Relaxed crystal structures

InSbSe (C2/m), relaxed in r2SCAN:
{"group": "C2/m", "cell": {"a": 7.512, "b": 4.058, "c": 12.685, "beta": 102.06}, "sites": [["In", "4i", 0.2337, 0, 0.2718], ["Sb", "4i", 0.3487, 0, 0.0666], ["Se", "4i", 0.6031, 0, 0.3685]]}
